Relaxed surfaces of Ti3Nb2MoB4 (Amm2)

Miller indices refer to the conventional cell with roughly a = 3.2 Å, b = 8.6 Å, c = 8.6 Å. A slab's termination, or an adsorbate's site, needn't be the most stable one. Unless it was free, the lattice is the bulk crystal's, which may come from another functional.

A (100) slab (12 B, 3 Mo, 6 Nb and 9 Ti atoms), relaxed in RPBE with the first 14 atoms held:
30
Lattice="6.1145 0 0 -0.02 6.1145 0 0 0 22.8841" pbc="T T F"
Nb 5.222 3.042 6.196
Nb 3.025 5.232 6.196
Ti 6.082 6.102 6.21
Mo 2.148 2.155 6.319
B 1.726 0.427 7.744
B 0.421 1.728 7.744
B 3.464 3.475 7.739
B 4.787 4.803 7.72
Ti 4.105 1.093 7.766
Ti 1.079 4.109 7.766
Ti 0.003 0.003 9.382
Mo 2.164 2.171 9.382
Nb 5.219 3.034 9.382
Nb 3.017 5.228 9.382
B 1.728 0.455 10.991
Ti 4.116 1.085 11.01
B 0.449 1.729 10.991
B 3.463 3.474 11.009
Ti 1.072 4.119 11.01
B 4.771 4.787 10.991
Mo 2.185 2.192 12.637
Nb 5.249 3.002 12.64
Nb 2.985 5.259 12.64
Ti 6.06 6.079 12.574
B 1.667 0.474 14.072
B 0.469 1.669 14.072
B 3.474 3.486 14.066
B 4.698 4.713 14.132
Ti 4.173 1.029 14.375
Ti 1.015 4.177 14.375

A (100) slab with OH added as an adsorbate (12 B, 1 H, 3 Mo, 6 Nb, 1 O and 9 Ti atoms), relaxed in RPBE with the first 16 atoms held:
32
Lattice="6.1145 0 0 -0.02 6.1145 0 0 0 22.8841" pbc="T T F"
Ti 4.175 1.032 6.006
Ti 1.018 4.178 6.006
B 1.668 0.474 6.312
B 0.469 1.669 6.312
B 3.473 3.484 6.315
B 4.697 4.713 6.251
Mo 2.183 2.19 7.746
Nb 5.247 3.001 7.744
Nb 2.984 5.257 7.744
Ti 6.058 6.078 7.808
B 1.732 0.46 9.382
Ti 4.116 1.083 9.382
B 0.454 1.733 9.382
B 3.459 3.47 9.382
Ti 1.07 4.119 9.382
B 4.769 4.785 9.382
Ti 0 0.001 10.995
Mo 2.167 2.174 10.98
Nb 5.217 3.035 11.015
Nb 3.018 5.227 11.015
B 1.714 0.427 12.633
Ti 4.098 1.098 12.621
B 0.421 1.716 12.633
Ti 1.085 4.102 12.621
B 4.802 4.818 12.638
B 3.474 3.485 12.67
Mo 2.136 2.142 14.045
Nb 5.28 3.082 14.196
Nb 3.065 5.29 14.196
Ti 6.084 6.104 14.212
O 4.868 4.884 15.533
H 4.861 4.877 16.503

A (100) slab with OH added as an adsorbate (12 B, 1 H, 3 Mo, 6 Nb, 1 O and 9 Ti atoms), relaxed in RPBE with the first 16 atoms held:
32
Lattice="6.1145 0 0 -0.02 6.1145 0 0 0 22.8841" pbc="T T F"
Ti 4.175 1.032 6.006
Ti 1.018 4.178 6.006
B 1.668 0.474 6.312
B 0.469 1.669 6.312
B 3.473 3.484 6.315
B 4.697 4.713 6.251
Mo 2.183 2.19 7.746
Nb 5.247 3.001 7.744
Nb 2.984 5.257 7.744
Ti 6.058 6.078 7.808
B 1.732 0.46 9.382
Ti 4.116 1.083 9.382
B 0.454 1.733 9.382
B 3.459 3.47 9.382
Ti 1.07 4.119 9.382
B 4.769 4.785 9.382
Ti 0.001 0.01 11.006
Mo 2.165 2.176 10.991
Nb 5.223 3.033 11.006
Nb 3.015 5.227 11.008
B 1.728 0.421 12.607
Ti 4.111 1.093 12.624
B 3.449 3.47 12.609
Ti 1.07 4.107 12.628
B 0.437 1.732 12.667
B 4.769 4.804 12.663
Mo 2.227 2.135 14.074
Nb 5.151 3.082 14.174
Nb 2.989 5.19 14.215
Ti 0.021 6.094 14.199
O 1.652 0.371 15.509
H 1.632 0.416 16.477
